Relaxed structures from a DFT study of these cases:
- the reaction Zr(NH2)2* + F* + NH3(g) → Zr(NH2)3* + HF(g) at a top Zr atom (originally bonded to 6 F) on β-ZrF4(100)
- the reaction Zr(NH2)3* + F* → Zr vacancy + ZrF(NH2)3(g) at a top Zr atom (originally bonded to 6 F) on β-ZrF4(100)
- the reaction Zr* + 4 F* → Zr vacancy + ZrF4(g) at a top Zr atom (originally bonded to 6 F) on β-ZrF4(100)
- the reaction Zr* + 4 F* + 3 NH3(g) → Zr vacancy + ZrF(NH2)3(g) + 3 HF(g) at a top Zr atom (originally bonded to 6 F) on β-ZrF4(100)
- the etch reaction ZrF4(s) + 3 NH3(g) → ZrF(NH2)3(g) + 3 HF(g) of bulk ZrF4 (C2/c)
- a top Zr atom (originally bonded to 6 F) carrying 2 NH2 (the surface has 2 F fewer) on β-ZrF4(100)
- a top Zr atom (originally bonded to 6 F) carrying 3 NH2 (the surface has 3 F fewer) on β-ZrF4(100)

They can include metastable forms and reference structures, such as a clean host or a free molecule. Learned potentials proposed many of the starting structures, and made any amorphous part.

A slab (125 F, 6 H, 3 N and 32 Zr atoms), relaxed in r2SCAN+rVV10 with the first 54 atoms held:
166
Lattice="12.5928 0 0 3.1541 12.1914 0 0 0 32.5" pbc="T T F"
F 8.293 0.229 6.013
F 3.203 1.425 6
F 3.574 6.325 6.014
F 11.076 7.521 6
F 10.513 4.226 6.604
F 6.764 6.041 6.618
F 5.794 10.322 6.604
F 14.638 12.137 6.618
F 1.495 4.386 6.896
F 9.369 10.482 6.896
F 5.878 0.895 7.079
F 13.751 6.991 7.079
F 4.005 3.724 7.285
F 11.879 9.819 7.285
Zr 4.113 1.719 7.613
Zr 2.83 5.574 7.57
Zr 11.987 7.815 7.613
Zr 10.704 11.67 7.57
F 10.845 2.102 8.087
F 6.126 8.197 8.088
F 8.74 5.354 8.188
F 4.021 11.45 8.188
F 11.486 5.972 8.32
F 6.767 12.068 8.32
F 4.787 5.819 8.4
F 12.66 11.915 8.4
Zr 11.532 0.152 8.48
Zr 10.416 4.125 8.471
Zr 6.812 6.248 8.48
Zr 5.697 10.221 8.471
F 7.436 0.999 9.049
F 2.662 2.151 9
F 2.717 7.094 9.049
F 10.536 8.247 9.001
F 0.376 1.393 9.327
F 5.309 2.244 9.284
F 8.855 3.015 9.265
F 12.305 3.808 9.312
F 6.688 4.335 9.289
F 8.249 7.488 9.327
F 13.182 8.34 9.285
F 4.135 9.111 9.265
F 7.586 9.904 9.312
F 14.561 10.431 9.289
F 2.225 4.56 9.396
F 10.1 10.656 9.396
F 10.72 0.757 10.428
Zr 7.088 2.545 10.386
Zr 1.327 2.974 10.4
F 10.132 5.055 10.414
F 6.001 6.853 10.428
Zr 2.369 8.641 10.386
Zr 9.201 9.069 10.4
F 5.413 11.15 10.414
F 6.169 0.963 11.436
F 3.123 3.352 11.448
F 14.097 7.033 11.424
F 9.715 7.287 11.438
F 1.838 1.196 11.46
F 8.63 1.633 11.491
F 8.029 4.052 11.461
F 3.922 7.744 11.5
F 10.941 9.448 11.524
F 13.497 9.583 11.547
F 3.313 10.153 11.454
F 8.663 10.754 11.524
F 12.283 2.452 11.569
F 5.624 3.459 11.569
F 13.399 4.618 11.571
F 7.572 8.551 11.564
Zr 9.384 5.396 12.339
Zr 4.663 11.479 12.345
F 12.207 0.09 12.366
Zr 10.606 1.461 12.365
F 10.286 3.48 12.376
F 7.498 6.192 12.358
Zr 5.89 7.559 12.372
F 5.585 9.58 12.365
F 12.957 11.783 12.745
F 5.091 5.684 12.765
F 11.386 5.671 12.767
F 6.669 11.777 12.815
F 2.699 5.212 13.118
F 12.461 7.881 13.056
Zr 8.693 12.079 13.148
Zr 4.281 3.813 13.157
Zr 13.394 6.005 13.154
Zr 12.181 9.913 13.187
F 10.561 11.266 13.155
F 4.581 1.788 13.261
F 6.93 1.308 13.879
F 2.517 2.88 13.87
F 1.469 0.615 13.985
F 9.323 1.796 13.99
F 8.63 4.354 14.016
F 9.398 6.784 13.953
F 2.167 7.371 13.972
F 4.59 7.892 14
F 8.401 10.083 13.975
F 3.923 10.383 13.997
F 11.825 1.854 14.092
F 6.22 3.695 14.055
F 13.048 4.14 14.141
F 7.083 7.949 14.074
F 14.069 9.717 14.069
F 10.626 8.93 14.165
F 5.037 0.084 15.129
Zr 0.983 2.31 15.122
Zr 7.805 2.741 15.09
F 4.103 4.496 15.119
F 12.684 6.423 15.072
Zr 3.099 8.814 15.139
F 12.064 10.785 15.119
Zr 8.846 8.409 15.151
F 2.843 1.536 15.936
F 6.019 2.209 16.139
F 9.551 3.202 16.125
F 8.159 0.961 16.183
F 8.053 6.75 16.188
F 3.494 6.966 16.161
F 1.877 3.794 16.34
F 10.416 7.581 16.337
F 14.001 8.334 16.306
F 4.788 9.218 16.274
F 9.726 10.058 16.256
F 15.259 10.51 16.27
F 0.528 0.759 16.44
F 7.424 9.146 16.441
F 12.113 3 16.453
F 7.329 4.216 16.498
Zr 4.508 1.094 17.004
Zr 12.363 7.231 17.043
Zr 11.212 11.257 17.043
F 6.634 11.466 16.997
Zr 3.334 5.096 17.064
F 11.479 5.371 17.118
F 5.362 5.686 17.205
F 11.975 9.319 17.284
F 13.215 11.901 17.266
F 4.142 3.182 17.421
F 14.065 6.017 17.369
F 6.205 0.012 17.546
Zr 10.697 3.516 17.941
Zr 7.295 5.728 17.89
Zr 15.192 11.782 17.923
Zr 6.03 9.654 18
F 9.199 5.175 18.201
F 6.978 7.625 18.439
F 9.166 2.564 18.619
N 4.619 11.315 18.716
F 3.943 1.039 18.823
N 11.715 1.611 18.772
H 5.234 12.129 18.765
F 3.402 5.216 18.937
F 12.265 7.275 18.92
F 4.638 8.651 18.88
F 11.341 11.223 18.931
H 12.629 1.968 19.061
N 14.529 10.502 19.327
F 7.263 10.139 19.356
F 11.464 4.241 19.525
F 6.77 4.896 19.495
H 13.535 10.375 19.5
H 11.2 1.509 19.648
H 4.469 11.034 19.686
H 15.039 9.808 19.861

A slab (125 F, 6 H, 3 N and 32 Zr atoms), relaxed in r2SCAN+rVV10 with the first 54 atoms held:
166
Lattice="12.5928 0 0 3.1541 12.1914 0 0 0 32.5" pbc="T T F"
F 8.293 0.229 6.013
F 3.203 1.425 6
F 3.574 6.325 6.014
F 11.076 7.521 6
F 10.513 4.226 6.604
F 6.764 6.041 6.618
F 5.794 10.322 6.604
F 14.638 12.137 6.618
F 1.495 4.386 6.896
F 9.369 10.482 6.896
F 5.878 0.895 7.079
F 13.751 6.991 7.079
F 4.005 3.724 7.285
F 11.879 9.819 7.285
Zr 4.113 1.719 7.613
Zr 2.83 5.574 7.57
Zr 11.987 7.815 7.613
Zr 10.704 11.67 7.57
F 10.845 2.102 8.087
F 6.126 8.197 8.088
F 8.74 5.354 8.188
F 4.021 11.45 8.188
F 11.486 5.972 8.32
F 6.767 12.068 8.32
F 4.787 5.819 8.4
F 12.66 11.915 8.4
Zr 11.532 0.152 8.48
Zr 10.416 4.125 8.471
Zr 6.812 6.248 8.48
Zr 5.697 10.221 8.471
F 7.436 0.999 9.049
F 2.662 2.151 9
F 2.717 7.094 9.049
F 10.536 8.247 9.001
F 0.376 1.393 9.327
F 5.309 2.244 9.284
F 8.855 3.015 9.265
F 12.305 3.808 9.312
F 6.688 4.335 9.289
F 8.249 7.488 9.327
F 13.182 8.34 9.285
F 4.135 9.111 9.265
F 7.586 9.904 9.312
F 14.561 10.431 9.289
F 2.225 4.56 9.396
F 10.1 10.656 9.396
F 10.72 0.757 10.428
Zr 7.088 2.545 10.386
Zr 1.327 2.974 10.4
F 10.132 5.055 10.414
F 6.001 6.853 10.428
Zr 2.369 8.641 10.386
Zr 9.201 9.069 10.4
F 5.413 11.15 10.414
F 6.162 0.946 11.402
F 1.836 1.195 11.448
F 14.085 7.05 11.44
F 9.717 7.293 11.445
F 8.633 1.632 11.494
F 3.111 3.345 11.468
F 8.032 4.047 11.47
F 3.921 7.74 11.491
F 10.956 9.468 11.511
F 13.489 9.583 11.544
F 3.311 10.147 11.463
F 8.686 10.74 11.542
F 12.284 2.455 11.57
F 5.629 3.461 11.57
F 13.395 4.632 11.553
F 7.569 8.551 11.567
Zr 9.385 5.393 12.341
Zr 4.665 11.482 12.343
F 12.209 0.09 12.358
Zr 10.608 1.463 12.363
F 10.292 3.482 12.38
F 7.498 6.189 12.359
Zr 5.885 7.561 12.37
F 5.581 9.582 12.374
F 5.087 5.692 12.747
F 11.388 5.683 12.765
F 6.675 11.78 12.789
F 12.961 11.786 12.771
F 2.697 5.204 13.099
F 12.477 7.885 13.125
Zr 8.692 12.094 13.144
F 4.572 1.792 13.217
Zr 4.287 3.824 13.163
Zr 13.401 5.996 13.161
Zr 12.182 9.909 13.18
F 10.567 11.29 13.215
F 6.912 1.393 13.774
F 1.502 0.65 13.955
F 9.335 1.792 14.008
F 2.589 2.885 13.961
F 8.654 4.329 14.038
F 9.385 6.755 13.959
F 2.173 7.35 13.998
F 4.574 7.898 13.986
F 14.116 9.735 14.033
F 8.349 10.107 13.994
F 3.93 10.424 14.021
F 11.82 1.837 14.085
F 6.203 3.731 14.073
F 13.063 4.091 14.08
F 7.075 7.933 14.086
F 10.551 8.929 14.051
F 5.035 0.134 15.118
Zr 0.988 2.307 15.122
Zr 7.78 2.729 15.08
F 4.105 4.584 15.114
F 12.709 6.335 15.092
Zr 8.848 8.415 15.122
Zr 3.097 8.834 15.143
F 12.093 10.641 15.143
F 7.984 0.838 15.99
F 2.768 1.493 16.061
H 10.24 0.33 16.17
F 6.008 2.234 16.163
F 8.118 6.759 16.227
F 3.482 7.03 16.212
F 10.476 7.594 16.248
F 13.927 8.335 16.245
F 4.842 9.252 16.19
F 9.731 10.019 16.217
F 0.403 0.743 16.329
F 9.473 3.049 16.256
F 1.86 3.82 16.335
F 12.086 3.041 16.404
F 15.241 10.424 16.401
F 7.321 4.251 16.457
F 7.432 9.124 16.461
Zr 12.361 7.222 17.043
N 10.097 0.012 17.13
Zr 4.516 1.094 17.051
Zr 3.336 5.12 17.06
F 11.434 5.371 17.12
Zr 11.227 11.22 17.06
F 6.714 11.447 17.094
F 5.374 5.726 17.197
F 4.119 3.21 17.397
F 14.062 6.027 17.392
F 11.951 9.301 17.397
H 9.778 0.841 17.647
F 9.373 12.17 17.552
Zr 7.299 5.72 17.882
Zr 10.789 3.518 17.987
Zr 6.03 9.596 17.97
Zr 15.217 11.829 17.989
F 9.167 5.044 18.232
F 4.534 11.108 18.322
F 7.02 7.633 18.453
H 13.032 2.087 18.714
F 9.407 2.388 18.749
F 4.608 8.555 18.725
N 12.075 1.731 18.757
F 4.135 1.111 18.895
F 3.426 5.237 18.932
F 12.22 7.213 18.918
F 11.431 11.354 18.944
F 6.737 4.892 19.476
F 7.012 10.15 19.484
F 11.49 4.306 19.56
N 14.471 10.831 19.553
H 11.852 1.729 19.752
H 13.486 10.803 19.802
H 14.985 10.218 20.177

A slab (125 F, 6 H, 3 N and 32 Zr atoms), relaxed in r2SCAN+rVV10 with the first 54 atoms held:
166
Lattice="12.5928 0 0 3.1541 12.1914 0 0 0 32.5" pbc="T T F"
F 8.293 0.229 6.013
F 3.203 1.425 6
F 3.574 6.325 6.014
F 11.076 7.521 6
F 10.513 4.226 6.604
F 6.764 6.041 6.618
F 5.794 10.322 6.604
F 14.638 12.137 6.618
F 1.495 4.386 6.896
F 9.369 10.482 6.896
F 5.878 0.895 7.079
F 13.751 6.991 7.079
F 4.005 3.724 7.285
F 11.879 9.819 7.285
Zr 4.113 1.719 7.613
Zr 2.83 5.574 7.57
Zr 11.987 7.815 7.613
Zr 10.704 11.67 7.57
F 10.845 2.102 8.087
F 6.126 8.197 8.088
F 8.74 5.354 8.188
F 4.021 11.45 8.188
F 11.486 5.972 8.32
F 6.767 12.068 8.32
F 4.787 5.819 8.4
F 12.66 11.915 8.4
Zr 11.532 0.152 8.48
Zr 10.416 4.125 8.471
Zr 6.812 6.248 8.48
Zr 5.697 10.221 8.471
F 7.436 0.999 9.049
F 2.662 2.151 9
F 2.717 7.094 9.049
F 10.536 8.247 9.001
F 0.376 1.393 9.327
F 5.309 2.244 9.284
F 8.855 3.015 9.265
F 12.305 3.808 9.312
F 6.688 4.335 9.289
F 8.249 7.488 9.327
F 13.182 8.34 9.285
F 4.135 9.111 9.265
F 7.586 9.904 9.312
F 14.561 10.431 9.289
F 2.225 4.56 9.396
F 10.1 10.656 9.396
F 10.72 0.757 10.428
Zr 7.088 2.545 10.386
Zr 1.327 2.974 10.4
F 10.132 5.055 10.414
F 6.001 6.853 10.428
Zr 2.369 8.641 10.386
Zr 9.201 9.069 10.4
F 5.413 11.15 10.414
F 6.222 0.945 11.426
F 1.83 1.196 11.445
F 8.637 1.641 11.508
F 12.274 2.466 11.542
F 3.083 3.344 11.516
F 5.622 3.497 11.536
F 8.03 4.046 11.478
F 13.406 4.661 11.533
F 14.074 7.07 11.462
F 9.709 7.284 11.458
F 3.921 7.731 11.481
F 10.982 9.432 11.463
F 3.312 10.141 11.462
F 8.666 10.73 11.541
F 7.565 8.549 11.573
F 13.5 9.569 11.567
F 12.214 0.093 12.343
Zr 4.661 11.483 12.336
Zr 10.604 1.459 12.359
F 10.288 3.48 12.381
Zr 9.388 5.386 12.354
F 7.497 6.187 12.373
Zr 5.879 7.566 12.376
F 5.577 9.589 12.383
F 6.667 11.786 12.748
F 5.108 5.69 12.764
F 11.4 5.676 12.797
F 12.96 11.782 12.775
F 4.621 1.79 13.085
F 2.713 5.194 13.139
F 10.561 11.277 13.092
Zr 8.675 12.081 13.141
Zr 4.323 3.823 13.168
Zr 13.424 6.004 13.174
F 12.461 7.884 13.211
Zr 12.156 9.901 13.163
F 1.528 0.673 13.947
F 10.436 8.934 13.949
F 6.911 1.237 13.983
F 9.334 1.787 14.032
F 11.827 1.88 14.008
F 13.151 4.031 13.97
F 9.365 6.711 13.983
F 2.173 7.388 14.011
F 4.558 7.924 13.973
F 3.904 10.463 14.026
F 2.749 2.832 14.115
F 6.229 3.609 14.062
F 8.67 4.285 14.07
F 7.085 7.942 14.094
F 14.081 9.786 14.093
F 8.331 10.191 14.084
F 4.799 0.272 15.058
Zr 0.986 2.32 15.082
Zr 7.829 2.691 15.141
F 4.196 4.659 15.1
F 12.788 6.233 15.136
Zr 8.834 8.385 15.146
F 11.942 10.597 15.099
Zr 3.089 8.895 15.183
F 12.675 0.749 16.147
F 10.58 7.577 16.138
F 4.9 9.262 16.116
F 8.197 0.851 16.195
F 12.075 3.172 16.227
F 3.491 7.079 16.231
F 2.512 1.46 16.291
F 6.104 2.171 16.262
F 1.864 3.903 16.266
F 8.23 6.733 16.309
F 13.896 8.375 16.25
F 9.713 9.944 16.276
F 9.479 3.015 16.414
F 7.319 4.283 16.388
F 7.424 9.074 16.486
F 2.764 10.392 16.585
Zr 4.461 1.095 17.003
Zr 3.36 5.148 17.024
Zr 11.19 11.163 17.044
F 6.673 11.446 17.013
F 13.238 11.572 17.039
Zr 12.392 7.221 17.074
F 5.391 5.717 17.234
F 4.113 3.176 17.261
F 11.461 5.384 17.253
F 14.111 6.071 17.433
F 9.29 12.11 17.431
F 11.89 9.27 17.48
Zr 7.331 5.658 17.924
Zr 10.961 3.422 17.963
Zr 5.945 9.653 17.957
Zr 15.056 12.116 17.952
H 1.046 2.192 18.214
F 9.145 4.797 18.291
H 9.273 1.2 18.46
N 12.697 1.98 18.54
F 7.019 7.516 18.518
N 10.22 1.507 18.646
N 4.524 11.311 18.614
F 4.557 8.544 18.675
H 5.151 12.09 18.819
F 4.038 1.07 18.851
F 3.407 5.068 18.9
F 12.262 7.213 18.949
F 11.344 11.525 18.896
F 6.701 4.697 19.421
F 7.119 10.076 19.387
H 4.25 10.959 19.534
H 12.757 2.085 19.553
F 14.548 11.237 19.561
H 10.319 1.415 19.657
F 11.321 4.078 19.704

A slab (125 F, 6 H, 3 N and 32 Zr atoms), relaxed in r2SCAN+rVV10 with the first 54 atoms held:
166
Lattice="12.5928 0 0 3.1541 12.1914 0 0 0 32.5" pbc="T T F"
F 8.293 0.229 6.013
F 3.203 1.425 6
F 3.574 6.325 6.014
F 11.076 7.521 6
F 10.513 4.226 6.604
F 6.764 6.041 6.618
F 5.794 10.322 6.604
F 14.638 12.137 6.618
F 1.495 4.386 6.896
F 9.369 10.482 6.896
F 5.878 0.895 7.079
F 13.751 6.991 7.079
F 4.005 3.724 7.285
F 11.879 9.819 7.285
Zr 4.113 1.719 7.613
Zr 2.83 5.574 7.57
Zr 11.987 7.815 7.613
Zr 10.704 11.67 7.57
F 10.845 2.102 8.087
F 6.126 8.197 8.088
F 8.74 5.354 8.188
F 4.021 11.45 8.188
F 11.486 5.972 8.32
F 6.767 12.068 8.32
F 4.787 5.819 8.4
F 12.66 11.915 8.4
Zr 11.532 0.152 8.48
Zr 10.416 4.125 8.471
Zr 6.812 6.248 8.48
Zr 5.697 10.221 8.471
F 7.436 0.999 9.049
F 2.662 2.151 9
F 2.717 7.094 9.049
F 10.536 8.247 9.001
F 0.376 1.393 9.327
F 5.309 2.244 9.284
F 8.855 3.015 9.265
F 12.305 3.808 9.312
F 6.688 4.335 9.289
F 8.249 7.488 9.327
F 13.182 8.34 9.285
F 4.135 9.111 9.265
F 7.586 9.904 9.312
F 14.561 10.431 9.289
F 2.225 4.56 9.396
F 10.1 10.656 9.396
F 10.72 0.757 10.428
Zr 7.088 2.545 10.386
Zr 1.327 2.974 10.4
F 10.132 5.055 10.414
F 6.001 6.853 10.428
Zr 2.369 8.641 10.386
Zr 9.201 9.069 10.4
F 5.413 11.15 10.414
F 6.215 0.944 11.424
F 1.83 1.194 11.438
F 8.636 1.642 11.509
F 12.273 2.465 11.54
F 3.088 3.335 11.511
F 5.627 3.489 11.547
F 8.029 4.049 11.48
F 13.398 4.66 11.53
F 14.075 7.073 11.465
F 9.714 7.285 11.457
F 3.922 7.729 11.478
F 10.976 9.442 11.471
F 3.311 10.137 11.464
F 8.68 10.729 11.55
F 7.569 8.548 11.576
F 13.489 9.576 11.551
F 12.215 0.09 12.341
Zr 4.664 11.483 12.336
Zr 10.608 1.46 12.361
F 10.287 3.483 12.379
Zr 9.387 5.389 12.353
F 7.498 6.189 12.374
Zr 5.877 7.566 12.375
F 5.581 9.587 12.376
F 5.11 5.69 12.758
F 11.393 5.676 12.798
F 6.676 11.784 12.751
F 12.956 11.786 12.782
F 4.616 1.791 13.109
F 2.713 5.192 13.106
F 10.561 11.28 13.141
Zr 8.68 12.089 13.148
Zr 4.319 3.827 13.168
Zr 13.418 5.994 13.174
F 12.463 7.88 13.204
Zr 12.161 9.898 13.159
F 1.547 0.679 13.931
F 6.921 1.286 13.943
F 9.35 1.807 14.04
F 11.84 1.878 14.001
F 13.155 4.034 13.979
F 9.356 6.722 13.985
F 2.167 7.352 14.028
F 4.552 7.917 13.965
F 10.445 8.931 13.96
F 14.097 9.764 14.047
F 3.918 10.461 14.021
F 2.746 2.847 14.114
F 6.217 3.636 14.088
F 8.675 4.294 14.08
F 7.073 7.943 14.103
F 8.321 10.177 14.073
F 4.869 0.25 15.084
Zr 0.996 2.307 15.091
Zr 7.832 2.702 15.141
F 4.166 4.685 15.093
F 12.753 6.224 15.133
Zr 8.827 8.401 15.139
F 11.985 10.567 15.111
Zr 3.079 8.887 15.169
F 12.735 0.735 16.123
F 8.191 0.831 16.136
F 4.893 9.254 16.116
F 12.057 3.149 16.221
F 10.558 7.568 16.159
F 13.871 8.354 16.223
F 2.571 1.456 16.273
F 6.126 2.183 16.277
F 1.853 3.884 16.29
F 8.209 6.769 16.313
F 3.488 7.091 16.251
F 9.722 9.953 16.262
F 7.33 4.298 16.405
F 9.463 2.983 16.464
F 7.415 9.116 16.499
F 2.713 10.379 16.505
Zr 4.495 1.116 17.037
Zr 3.348 5.152 17.023
Zr 11.208 11.167 17.028
F 13.248 11.636 17.034
Zr 12.379 7.212 17.067
F 6.736 11.469 17.105
F 5.387 5.707 17.22
F 4.121 3.199 17.263
F 11.477 5.358 17.289
F 14.1 6.066 17.427
F 9.348 12.111 17.439
F 11.896 9.271 17.47
Zr 7.318 5.699 17.916
Zr 5.919 9.682 17.945
Zr 10.966 3.388 17.975
Zr 15.069 12.093 17.953
H 1.055 2.182 18.173
F 4.46 11.268 18.188
F 9.123 4.839 18.282
N 12.715 1.979 18.526
F 6.917 7.593 18.455
H 9.304 1.139 18.608
N 10.263 1.451 18.711
F 4.486 8.673 18.712
F 4.278 1.149 18.905
F 3.42 5.11 18.901
F 12.274 7.232 18.948
F 11.401 11.482 18.898
H 12.811 2.059 19.538
F 6.71 4.843 19.483
F 6.925 10.142 19.479
H 10.429 1.449 19.717
F 11.269 4.042 19.727
N 14.773 11.065 19.651
H 2.834 10.393 20.036
H 13.887 10.986 20.139

A molecule (1 F, 6 H, 3 N and 1 Zr atoms), relaxed in r2SCAN+rVV10:
11
pbc="F F F"
Zr 0.401 -0.342 -0.096
F 1.848 -1.572 -0.443
N -1.3 -1.321 0.471
H -1.331 -2.118 1.094
H -2.228 -1.174 0.1
N 0.869 0.971 1.397
H 0.293 1.202 2.195
H 1.769 1.418 1.516
N -0.058 0.763 -1.75
H -0.087 0.407 -2.697
H -0.177 1.766 -1.785
